Sc3In4Si2 (P-62m)

This crystal was built from Sc3Zn4Si2 (P-62m; itself a constructed crystal) by replacing Zn by In.

The geometry is from r2SCAN (our DFT code, 500 eV cutoff) under symmetry constraints. Values from the hybrid HSE06 (our DFT code) and PBEsol (our DFT code) follow a separate relaxation.

Computing times, on virtual CPUs of a shared AMD EPYC server
Method | k-points | One run
r2SCAN (our DFT code) | 6×6×8 | 61 s on 1 CPU
PBEsol (our DFT code) | 6×6×8 | 44 s on 1 CPU
TM (VASP) | 6×6×8 | not given
r2SCAN+SOC (our DFT code) | 6×6×8 | 89 s on 2 CPUs
HSE12s (our DFT code) | 6×6×8 | 1.8 min on 8 CPUs
HSE06 (our DFT code) | 6×6×8 | 86 s on 8 CPUs
One run is the wall time to compute the 9-atom cell from scratch, at fixed geometry with those k-points, plus any analysis of its bands, orbitals and charges, which differs between methods.

The resistivity is only the part that phonons cause in a perfect, ordered crystal, by the Boltzmann equation with harmonic phonons and no thermal expansion. In tests, half of 74 compounds measured 1.1 to 2 times r2SCAN's value, or 1.2 to 2.1 times PBEsol's, in part from their defects. A quarter measured more, carbides often several times as much, and a few about a third less than was computed. The mean over directions is the inverse of the mean conductivity, and is near a polycrystal's value. HSE06 tends to make a metal's bands too wide and its moments too large, so a GGA is often nearer to measurement.

data_Sc3In4Si2
_symmetry_space_group_name_H-M 'P-62m'
_symmetry_Int_Tables_number 189
_cell_length_a 7.364
_cell_length_b 7.364
_cell_length_c 4.043
_cell_angle_alpha 90
_cell_angle_beta 90
_cell_angle_gamma 120
loop_
_atom_site_label
_atom_site_fract_x
_atom_site_fract_y
_atom_site_fract_z
Si1 0.3333 0.6667 0.5
Sc1 0 0.6045 0
In1 0 0 0
In2 0 0.2839 0.5

At 0 K, r2SCAN finds no imaginary vibration in a supercell of 108 atoms.

Formation energy (eV/atom): r2SCAN gives −0.315, HSE06 gives −0.279, PBEsol gives −0.312
Volume per atom (Å³): r2SCAN gives 21.09, HSE06 gives 21.09, PBEsol gives 20.54
Resistivity from phonons at 300 K (mean over directions), in μΩ cm: r2SCAN gives 84.3, PBEsol gives 74.2
Bulk modulus (GPa): PBEsol gives 78

It has no band gap in r2SCAN, and the states at the Fermi level are mainly Sc d. It has none in HSE12s or HSE06 either.